Relaxed point defects in NbB (Cmcm)

Each is one defect in a periodic cell, named by the atoms that it adds and removes. Nearby atoms may have rearranged, and its site needn't be the most stable one. Unless it was free, the lattice is the bulk crystal's, which may come from another functional.

Zn in place of one Nb atom (B30Nb29Zn), relaxed in r2SCAN:
60
Lattice="0 8.744 -3.166 8.2485 4.372 0 0 0 -9.4979" pbc="T T T"
B 1.656 8.226 -11.875
Nb 3.315 10.024 -11.872
Nb 1.647 3.097 -10.277
B 0 4.887 -10.28
B 3.289 4.869 -10.29
Nb 0 7.505 -10.309
Nb 3.299 7.473 -10.294
Nb 6.603 7.465 -10.279
B 1.671 9.245 -10.284
B 4.96 9.241 -10.288
Zn 0.003 1.288 -8.705
B 3.3 3.862 -8.707
B 6.59 3.856 -8.708
Nb 1.648 5.659 -8.71
Nb 4.932 5.651 -8.708
B 1.657 8.239 -8.706
B 4.948 8.233 -8.705
B 8.246 8.323 -8.707
Nb 3.303 10.01 -8.706
Nb 6.597 10.03 -8.709
Nb 1.65 3.099 -7.136
Nb 4.946 3.101 -7.127
B 0 4.886 -7.134
B 3.288 4.873 -7.122
B 6.578 4.872 -7.119
Nb 0.002 7.489 -7.122
Nb 3.301 7.473 -7.123
Nb 6.6 7.469 -7.135
B 4.96 9.246 -7.124
B 1.65 9.255 -7.122
Nb 0 1.271 -5.57
B 0.001 3.857 -5.542
B 3.292 3.859 -5.545
B 6.592 3.867 -5.539
Nb 1.645 5.64 -5.539
Nb 4.944 5.638 -5.538
B 1.657 8.235 -5.539
B 4.957 8.229 -5.548
Nb 3.301 10.008 -5.54
Nb 6.601 10.01 -5.541
Nb 1.65 3.098 -3.958
Nb 4.946 3.098 -3.958
B 0 4.877 -3.958
B 3.292 4.873 -3.958
B 6.597 4.882 -3.957
Nb 3.306 7.47 -3.955
Nb 6.601 7.471 -3.957
B 1.672 9.243 -3.963
B 4.957 9.244 -3.959
Nb 0 7.497 -3.939
B 0.001 3.862 -2.372
B 3.293 3.852 -2.37
B 6.593 3.861 -2.375
Nb 1.654 5.631 -2.372
Nb 4.947 5.633 -2.376
B 4.954 8.223 -2.37
Nb 6.597 10.004 -2.372
Nb 8.247 5.642 -2.341
Nb 4.947 3.099 -0.788
B 6.577 4.872 -0.795
